Relaxed structures from a DFT study of Si on Al's site at the threading mixed (a+c) dislocation in AlN (P63mc)

They can include metastable forms and reference structures, such as a clean host or a free molecule. Learned potentials proposed many of the starting structures, and made any amorphous part.

The defect in the dipole's cell (Al335N336Si, charge +1), relaxed in r2SCAN:
672
Lattice="18.421 -18.8895 1.8583 18.7425 18.8895 -2.6399 0 0 9.9566" pbc="T T T"
N 22.887 11.661 -1.555
N 16.702 11.745 -1.476
Al 27.479 7.252 -1.41
N 19.824 11.7 -1.434
N 15.287 14.51 -1.37
Al 25.931 9.866 -1.275
N 18.453 14.422 -1.257
N 21.544 14.38 -1.291
Al 24.43 7.215 -1.082
Al 13.501 9.936 -1.144
Al 26.064 4.585 -1.04
Al 15.113 7.2 -0.998
Al 22.869 9.878 -1.006
Al 24.453 12.527 -1.029
N 20.371 17.099 -0.986
N 17.284 17.155 -0.98
Al 18.259 7.214 -0.886
Al 21.364 7.205 -0.912
Al 16.653 9.919 -0.944
Al 19.782 9.897 -0.897
Al 15.136 12.655 -0.936
Al 16.839 4.512 -0.797
Al 19.96 4.518 -0.768
Al 23.035 4.524 -0.839
Al 18.294 12.601 -0.802
Al 21.398 12.573 -0.832
Al 24.848 1.859 -0.659
Al 27.896 2.026 -0.733
Al 34.482 0.97 -0.638
Al 31.389 1.235 -0.636
Al 18.688 1.816 -0.576
Al 21.776 1.818 -0.597
Al 16.943 15.332 -0.611
Al 20.056 15.284 -0.587
Si 29.578 -0.518 -0.512
Al 23.603 -0.879 -0.375
Al 26.667 -0.777 -0.386
N 31.915 4.72 -0.316
Al 18.888 18.006 -0.283
Al 25.471 -3.561 -0.093
Al 9.438 0.451 -0.075
Al 33.42 3.697 -0.087
N 30.406 -4.293 0
Al 6.545 0.776 0.049
N 7.093 4.414 -0.015
Al 3.485 0.865 0.056
Al 27.199 -6.243 0.201
Al 13.181 -3.682 0.231
Al 28.692 -3.498 0.17
N 28.959 4.704 0.314
N 8.838 7.101 0.309
Al 5.427 3.536 0.386
N 10.376 4.269 0.482
N 27.427 7.274 0.471
N 10.41 9.919 0.47
Al 30.367 -6.143 0.564
N 8.714 -4.663 0.625
Al 8.619 3.432 0.601
N 25.89 9.892 0.61
Al 11.768 -6.368 0.704
Al 30.559 4.046 0.672
Al 7.196 6.207 0.704
N 11.968 7.115 0.659
N 7.167 -7.27 0.784
N 26.051 4.572 0.84
N 24.409 7.218 0.805
N 13.523 9.943 0.773
N 32.63 -1.581 0.917
Al 29.005 6.454 0.887
N 15.129 7.19 0.915
N 22.845 9.893 0.886
N 24.404 12.566 0.859
Al 10.254 -9.012 0.971
Al 10.27 -3.871 0.991
N 13.683 4.408 0.966
Al 10.364 6.121 1.047
N 18.27 7.207 1.018
N 21.365 7.202 0.983
Al 27.464 9.031 1.039
N 16.663 9.924 0.964
N 19.776 9.906 1.002
N 15.153 12.671 0.973
Al 32.226 -3.409 1.113
N 28.023 1.993 1.148
N 16.861 4.492 1.111
N 19.981 4.504 1.133
N 23.051 4.508 1.054
N 18.28 12.622 1.1
N 21.365 12.6 1.064
Al 8.74 -6.409 1.196
N 5.811 -4.572 1.157
N 29.61 -0.722 1.188
N 24.91 1.828 1.239
Al 11.94 8.968 1.205
N 34.496 1.024 1.264
N 31.428 1.366 1.252
N 12.505 1.607 1.329
N 15.615 1.759 1.316
N 18.716 1.797 1.327
N 21.812 1.8 1.305
Al 25.973 6.362 1.31
N 20.005 15.32 1.314
N 16.9 15.358 1.294
Al 27.614 3.78 1.393
Al 13.559 6.254 1.422
Al 24.402 8.994 1.367
Al 13.522 11.775 1.369
N 7.786 -1.967 1.492
N 20.542 -0.91 1.538
N 23.631 -0.899 1.524
N 26.708 -0.83 1.504
Al 12.166 3.435 1.543
Al 22.925 6.309 1.545
Al 15.078 9.018 1.463
Al 22.903 11.658 1.533
N 4.712 -1.834 1.596
N 11.319 -1.335 1.629
N 14.358 -0.999 1.634
N 17.451 -0.922 1.571
Al 34.252 -0.811 1.608
Al 24.617 3.637 1.649
Al 16.717 6.311 1.599
Al 19.839 6.31 1.635
Al 18.22 9.011 1.581
Al 21.328 8.992 1.55
Al 16.691 11.723 1.593
Al 19.823 11.688 1.645
N 18.836 18.049 1.616
N 22.318 -14.388 1.71
N 19.199 -14.342 1.725
Al 7.375 -3.747 1.72
N 22.359 -3.618 1.742
Al 31.29 -0.499 1.747
Al 15.327 3.578 1.719
Al 15.263 14.449 1.693
N 19.255 -3.616 1.758
N 25.496 -3.587 1.813
N 9.412 0.483 1.788
Al 18.457 3.61 1.778
Al 21.554 3.61 1.756
N 33.376 3.763 1.783
Al 18.434 14.391 1.816
Al 21.531 14.358 1.792
Al 18.828 -17.985 1.94
N 16.148 -14.277 1.885
N 20.931 -11.687 1.874
N 24.08 -11.735 1.934
N 22.553 -9.018 1.94
N 20.947 -6.317 1.881
N 24.074 -6.317 1.926
N 16.182 -3.636 1.864
N 6.553 0.817 1.939
Al 23.398 0.919 1.944
Al 26.534 1.011 1.886
N 17.834 -11.647 1.971
N 19.433 -8.992 1.96
N 17.849 -6.309 1.962
Al 4.381 -3.643 1.971
Al 14.133 0.831 2.01
N 3.503 0.895 1.954
Al 17.207 0.895 1.993
Al 20.297 0.904 1.978
Al 33.053 1.978 2.041
N 16.347 -8.977 2.128
N 25.698 -9.025 2.066
N 27.222 -6.262 2.111
N 13.156 -3.76 2.098
N 28.676 -3.499 2.05
Al 29.738 1.832 2.059
Al 17.269 17.113 2.101
Al 20.349 17.07 2.091
Al 20.728 -15.299 2.211
N 14.779 -11.596 2.237
N 14.783 -6.341 2.182
Al 19.03 -1.804 2.212
Al 22.119 -1.799 2.19
Al 25.219 -1.755 2.201
Al 28.315 -1.647 2.187
Al 11.173 0.52 2.174
Al 17.662 -15.264 2.294
Al 15.955 -1.826 2.283
Al 9.482 -1.485 2.328
Al 6.333 -1.019 2.272
Al 3.229 -0.926 2.326
N 5.448 3.572 2.294
Al 22.474 -12.617 2.425
N 13.272 -8.969 2.444
Al 20.825 -4.506 2.382
Al 23.947 -4.494 2.41
Al 12.902 -1.969 2.392
N 30.385 3.678 2.429
Al 19.375 -12.582 2.45
Al 20.986 -9.902 2.514
Al 19.411 -7.199 2.527
Al 22.513 -7.21 2.501
N 30.412 -6.139 2.485
Al 17.748 -4.506 2.455
N 8.631 3.435 2.491
Al 16.322 -12.537 2.637
Al 17.904 -9.878 2.617
Al 24.108 -9.93 2.561
Al 25.652 -7.197 2.612
N 11.717 -6.341 2.583
Al 27.117 -4.423 2.572
Al 8.188 1.592 2.646
N 7.224 6.226 2.613
N 11.734 -11.586 2.666
Al 16.35 -7.199 2.691
Al 14.723 -4.55 2.651
Al 5.105 1.742 2.652
Al 2.023 1.8 2.654
Al 27.249 -9.948 2.759
N 10.143 -3.661 2.763
Al 31.964 4.574 2.81
N 28.962 6.361 2.768
Al 14.848 -9.844 2.875
N 10.205 -8.99 2.853
Al 28.802 -7.124 2.877
N 27.424 8.987 2.922
Al 13.318 -12.443 3.033
Al 13.3 -7.201 3.006
N 32.165 -3.436 2.987
Al 7.098 4.374 3.048
N 10.42 6.124 2.97
N 8.686 -6.359 3.075
Al 11.704 -4.55 3.098
Al 30.433 -4.313 3.088
N 11.974 8.96 3.121
N 25.931 6.316 3.197
Al 11.792 -9.836 3.261
N 27.533 3.678 3.267
N 13.586 6.241 3.332
N 24.369 8.971 3.256
N 13.544 11.789 3.286
Al 10.262 -7.239 3.445
N 12.145 3.447 3.435
N 22.89 6.283 3.44
Al 8.809 7.087 3.369
N 15.095 9.017 3.374
N 21.311 8.984 3.447
N 22.887 11.661 3.423
N 34.204 -0.769 3.5
N 24.559 3.594 3.54
Al 29.082 4.638 3.469
N 16.713 6.298 3.504
N 19.817 6.293 3.535
N 18.219 9.011 3.484
Al 10.382 9.909 3.531
N 16.702 11.743 3.502
N 19.824 11.7 3.544
N 7.276 -3.664 3.586
N 31.269 -0.536 3.612
N 15.305 3.558 3.626
Al 10.423 4.295 3.568
Al 27.481 7.247 3.57
N 15.289 14.503 3.607
Al 8.831 -4.62 3.743
N 18.424 3.585 3.681
N 21.51 3.578 3.655
Al 11.95 7.122 3.719
Al 25.932 9.864 3.704
N 18.452 14.422 3.721
N 21.544 14.38 3.687
N 18.845 -17.951 3.841
N 23.343 0.879 3.845
N 26.452 0.959 3.787
Al 13.5 9.937 3.834
Al 7.213 -7.247 3.882
N 4.313 -3.598 3.863
N 14.106 0.796 3.906
N 17.171 0.861 3.892
N 20.252 0.87 3.88
N 29.582 1.382 3.863
N 33.02 2.037 3.925
Al 26.065 4.588 3.942
Al 24.43 7.216 3.897
Al 24.454 12.527 3.95
Al 32.611 -1.671 3.961
N 11.154 0.551 4.05
Al 13.659 4.449 4.027
Al 15.113 7.2 3.981
Al 16.653 9.919 4.035
Al 22.869 9.878 3.972
Al 15.136 12.652 4.042
N 20.369 17.099 3.993
N 17.28 17.153 4.004
N 20.741 -15.271 4.113
N 18.988 -1.838 4.111
N 22.079 -1.833 4.091
N 25.178 -1.796 4.102
N 28.262 -1.665 4.078
Al 23.036 4.523 4.139
Al 18.259 7.213 4.093
Al 21.364 7.205 4.066
Al 19.782 9.897 4.081
Al 21.398 12.573 4.147
N 17.658 -15.231 4.189
N 15.913 -1.866 4.18
N 9.425 -1.383 4.231
N 6.274 -0.965 4.175
N 3.171 -0.879 4.227
Al 27.892 2.036 4.239
Al 16.839 4.512 4.181
Al 19.961 4.517 4.21
Al 18.294 12.601 4.176
N 19.368 -12.563 4.347
N 22.484 -12.594 4.328
Al 5.824 -4.593 4.254
N 17.705 -4.537 4.349
N 20.796 -4.529 4.283
N 23.933 -4.516 4.318
N 12.882 -2.024 4.271
Al 34.495 0.972 4.338
Al 24.855 1.853 4.309
N 20.979 -9.894 4.414
N 19.385 -7.209 4.423
N 22.506 -7.216 4.405
Al 29.571 -0.475 4.447
Al 31.444 1.199 4.374
Al 12.506 1.672 4.399
Al 15.596 1.789 4.39
Al 18.688 1.816 4.402
Al 21.777 1.818 4.38
Al 16.941 15.329 4.369
Al 20.055 15.284 4.392
N 16.293 -12.521 4.524
N 17.878 -9.875 4.51
N 24.119 -9.923 4.47
N 25.665 -7.204 4.526
N 14.661 -4.588 4.536
N 27.123 -4.442 4.485
N 8.136 1.654 4.537
Al 17.37 -17.044 4.572
N 16.304 -7.22 4.581
Al 7.734 -2.041 4.591
Al 17.43 -0.898 4.648
Al 20.514 -0.893 4.614
Al 23.597 -0.879 4.604
Al 26.663 -0.795 4.589
N 1.973 1.843 4.553
N 5.061 1.789 4.551
N 27.277 -9.954 4.676
Al 4.683 -1.867 4.674
Al 11.29 -1.214 4.724
Al 14.344 -0.956 4.71
N 31.835 4.638 4.669
Al 18.886 18.007 4.695
Al 19.241 -14.374 4.808
Al 22.342 -14.417 4.784
N 14.797 -9.873 4.763
N 28.835 -7.135 4.796
Al 19.238 -3.599 4.837
Al 22.334 -3.601 4.816
N 13.237 -12.534 4.914
N 13.241 -7.237 4.891
Al 16.179 -3.61 4.95
Al 25.462 -3.563 4.882
Al 9.438 0.452 4.903
Al 33.407 3.692 4.893
Al 16.208 -14.317 4.978
Al 20.946 -11.699 4.952
Al 24.076 -11.748 5.003
Al 19.442 -8.991 5.041
Al 22.547 -9.016 5.014
Al 17.852 -6.298 5.046
Al 20.937 -6.305 4.959
Al 24.054 -6.305 4.998
N 11.62 -4.632 4.967
N 30.392 -4.288 4.981
Al 6.545 0.777 5.028
Al 3.487 0.866 5.035
N 7.093 4.415 4.964
Al 17.867 -11.662 5.057
N 11.742 -9.879 5.142
Al 25.678 -9.026 5.133
Al 28.655 -3.47 5.104
Al 16.37 -8.982 5.218
Al 27.194 -6.247 5.182
Al 13.181 -3.683 5.21
Al 14.819 -11.64 5.34
N 10.204 -7.277 5.325
Al 14.802 -6.321 5.278
N 28.982 4.64 5.331
N 8.838 7.102 5.287
Al 5.427 3.537 5.364
N 27.436 7.254 5.448
N 10.41 9.921 5.448
Al 13.313 -8.982 5.54
Al 30.36 -6.138 5.54
N 10.376 4.269 5.461
N 8.714 -4.663 5.604
Al 8.619 3.432 5.58
N 11.968 7.116 5.638
N 25.894 9.885 5.588
Al 11.768 -6.369 5.683
Al 30.534 3.851 5.746
Al 7.196 6.207 5.682
Al 11.788 -11.619 5.766
N 7.168 -7.271 5.763
N 26.056 4.56 5.824
N 24.413 7.213 5.784
N 13.522 9.944 5.751
N 24.405 12.563 5.837
N 32.608 -1.594 5.877
N 13.683 4.408 5.945
Al 29.012 6.413 5.866
N 15.128 7.19 5.894
N 16.662 9.925 5.942
N 22.847 9.891 5.864
Al 10.256 -9.014 5.952
Al 10.27 -3.871 5.971
N 23.048 4.509 6.032
Al 10.364 6.122 6.026
N 18.27 7.208 5.996
N 21.365 7.202 5.961
Al 27.468 9.016 6.015
N 19.776 9.907 5.981
N 21.365 12.599 6.043
N 15.152 12.672 5.951
N 5.811 -4.572 6.135
Al 32.214 -3.426 6.067
N 27.944 1.95 6.118
N 16.86 4.492 6.09
N 19.98 4.504 6.111
N 18.279 12.623 6.079
Al 8.741 -6.41 6.174
N 34.493 1.027 6.243
N 24.882 1.826 6.211
Al 11.94 8.969 6.183
N 29.556 -0.533 6.309
N 31.439 1.339 6.265
N 12.505 1.607 6.307
N 15.614 1.758 6.294
N 18.712 1.797 6.305
N 21.803 1.8 6.282
Al 25.978 6.352 6.289
Al 24.404 8.991 6.345
Al 13.521 11.776 6.347
N 20.003 15.32 6.292
N 16.896 15.359 6.273
Al 27.61 3.74 6.386
Al 13.559 6.254 6.4
Al 15.078 9.018 6.441
N 17.318 -16.999 6.468
N 7.786 -1.967 6.47
N 17.448 -0.923 6.549
N 20.537 -0.911 6.516
N 23.619 -0.9 6.505
N 26.669 -0.826 6.484
Al 12.165 3.435 6.521
Al 22.925 6.309 6.523
Al 21.328 8.992 6.529
Al 22.903 11.657 6.512
N 4.711 -1.834 6.574
N 11.318 -1.335 6.607
N 14.357 -1 6.613
Al 34.241 -0.81 6.574
Al 24.61 3.635 6.625
Al 16.716 6.311 6.577
Al 19.839 6.311 6.613
Al 18.22 9.012 6.559
Al 16.69 11.724 6.572
Al 19.822 11.689 6.623
N 18.827 18.049 6.593
N 22.317 -14.388 6.689
N 19.196 -14.341 6.704
Al 7.375 -3.748 6.698
N 19.253 -3.618 6.737
N 22.356 -3.619 6.721
Al 31.302 -0.552 6.746
Al 15.327 3.578 6.697
Al 21.551 3.61 6.734
Al 15.258 14.451 6.669
N 16.18 -3.638 6.843
N 25.489 -3.588 6.791
N 9.412 0.483 6.766
Al 18.455 3.611 6.756
N 33.377 3.774 6.762
Al 18.432 14.393 6.795
Al 21.531 14.358 6.77
Al 18.833 -17.984 6.919
N 16.135 -14.279 6.864
N 20.929 -11.687 6.852
N 24.08 -11.734 6.913
N 17.828 -11.65 6.949
N 19.43 -8.994 6.938
N 22.552 -9.018 6.918
N 17.846 -6.312 6.941
N 20.945 -6.318 6.86
N 24.073 -6.318 6.904
Al 4.381 -3.643 6.949
N 6.553 0.817 6.918
N 3.502 0.895 6.933
Al 23.38 0.918 6.924
Al 26.471 1.001 6.874
Al 29.568 1.337 6.893
N 25.699 -9.023 7.045
N 28.662 -3.451 7.002
Al 14.133 0.83 6.988
Al 17.205 0.894 6.971
Al 20.291 0.904 6.957
Al 33.048 1.989 7.03
N 16.339 -8.986 7.107
N 27.225 -6.252 7.093
N 13.155 -3.761 7.077
Al 28.288 -1.612 7.137
Al 17.256 17.116 7.073
Al 20.344 17.071 7.069
Al 20.727 -15.298 7.189
N 14.756 -11.623 7.222
N 14.78 -6.344 7.161
Al 19.027 -1.805 7.191
Al 22.112 -1.802 7.169
Al 25.202 -1.762 7.179
Al 11.173 0.52 7.153
Al 17.658 -15.263 7.272
Al 15.953 -1.827 7.262
Al 9.481 -1.484 7.307
Al 6.333 -1.019 7.251
Al 3.228 -0.926 7.305
N 5.448 3.572 7.272
Al 19.372 -12.582 7.428
Al 22.473 -12.617 7.404
N 13.267 -8.976 7.423
Al 17.747 -4.508 7.433
Al 20.823 -4.508 7.361
Al 23.945 -4.496 7.389
Al 12.901 -1.97 7.371
Al 20.985 -9.902 7.492
Al 24.108 -9.929 7.54
Al 19.409 -7.2 7.505
Al 22.513 -7.21 7.479
N 30.409 -6.133 7.462
Al 27.124 -4.406 7.539
N 8.632 3.436 7.469
N 30.412 3.68 7.529
Al 16.315 -12.54 7.618
N 11.723 -11.601 7.642
Al 17.901 -9.881 7.596
Al 25.653 -7.193 7.59
N 11.716 -6.345 7.562
Al 14.722 -4.552 7.63
Al 8.188 1.592 7.624
Al 5.105 1.742 7.63
Al 2.022 1.8 7.633
N 7.224 6.226 7.592
Al 27.249 -9.947 7.737
Al 16.347 -7.205 7.669
N 10.143 -3.663 7.742
N 28.957 6.376 7.742
N 10.206 -8.996 7.832
Al 31.967 4.611 7.786
Al 14.838 -9.859 7.853
Al 28.802 -7.121 7.855
N 10.42 6.125 7.948
N 27.422 8.989 7.898
Al 13.285 -12.497 8.008
Al 13.298 -7.207 7.985
N 32.163 -3.432 7.952
Al 7.098 4.375 8.026
N 8.686 -6.362 8.053
Al 11.703 -4.553 8.076
Al 30.439 -4.309 8.063
N 11.975 8.96 8.1
Al 11.789 -9.851 8.24
N 25.932 6.314 8.176
N 24.369 8.971 8.234
N 27.531 3.659 8.253
N 13.586 6.241 8.311
Al 8.809 7.087 8.347
N 13.547 11.787 8.263
Al 10.262 -7.244 8.423
N 12.145 3.447 8.413
Al 29.07 4.644 8.413
N 22.89 6.282 8.418
N 15.095 9.017 8.352
N 21.311 8.984 8.425
N 34.172 -0.77 8.468
N 24.556 3.594 8.517
Al 10.424 4.295 8.547
N 16.713 6.298 8.482
N 19.817 6.293 8.513
N 18.218 9.012 8.462
Al 10.383 9.909 8.51
N 7.276 -3.665 8.564
N 15.305 3.558 8.604
N 21.509 3.578 8.633
Al 8.831 -4.623 8.72
N 31.201 -0.595 8.658
N 18.424 3.585 8.66
Al 11.95 7.123 8.698
N 18.844 -17.951 8.82
N 4.313 -3.599 8.841
N 23.341 0.88 8.827
N 26.437 0.966 8.781
N 29.497 1.187 8.806
Al 7.214 -7.252 8.859
N 14.106 0.796 8.884
N 17.171 0.861 8.871
N 20.252 0.87 8.859
N 33.004 2.032 8.908
Al 32.609 -1.688 8.976
N 28.31 -1.584 9.022
N 11.154 0.551 9.028
Al 13.659 4.449 9.005
N 20.741 -15.271 9.092
N 18.99 -1.838 9.09
N 22.085 -1.833 9.071
N 25.195 -1.795 9.083
N 17.659 -15.231 9.167
Al 5.824 -4.594 9.232
N 12.883 -2.024 9.25
N 15.914 -1.865 9.158
N 9.425 -1.383 9.21
N 6.273 -0.966 9.153
N 3.168 -0.88 9.205
N 19.369 -12.562 9.325
N 22.485 -12.594 9.306
N 17.707 -4.535 9.327
N 20.799 -4.528 9.262
N 23.94 -4.513 9.297
N 20.981 -9.893 9.392
N 24.121 -9.921 9.448
N 19.387 -7.208 9.402
N 22.508 -7.215 9.384
Al 12.506 1.672 9.377
Al 15.596 1.789 9.368
N 16.298 -12.517 9.504
N 17.88 -9.873 9.488
N 25.669 -7.198 9.503
N 14.662 -4.587 9.514
N 27.147 -4.42 9.461
N 8.136 1.654 9.516
N 1.97 1.842 9.532
N 5.06 1.788 9.529
Al 17.367 -17.044 9.55
N 16.306 -7.217 9.558
Al 7.734 -2.042 9.569
Al 17.432 -0.898 9.626
Al 20.517 -0.892 9.593
N 27.277 -9.953 9.654
N 14.801 -9.863 9.738
Al 4.681 -1.868 9.652
Al 11.29 -1.213 9.702
Al 14.344 -0.956 9.688
Al 19.242 -14.373 9.786
Al 22.342 -14.417 9.762
N 28.838 -7.134 9.774
Al 19.24 -3.599 9.815
Al 22.337 -3.601 9.795
N 13.245 -12.507 9.884
Al 20.947 -11.698 9.93
N 13.242 -7.234 9.869
Al 20.939 -6.304 9.937
N 11.621 -4.632 9.945
Al 16.18 -3.609 9.928
Al 16.211 -14.313 9.956
Al 17.871 -11.659 10.036
Al 24.077 -11.747 9.981
Al 19.444 -8.989 10.02
Al 22.548 -9.015 9.993
Al 17.854 -6.296 10.024
Al 24.056 -6.303 9.977
N 11.743 -9.874 10.122
Al 25.68 -9.024 10.111
Al 16.373 -8.977 10.195
Al 14.824 -11.628 10.308
N 10.204 -7.275 10.303
Al 14.804 -6.319 10.255
Al 13.314 -8.979 10.517
Al 11.788 -11.615 10.74
N 17.309 -17.002 11.447
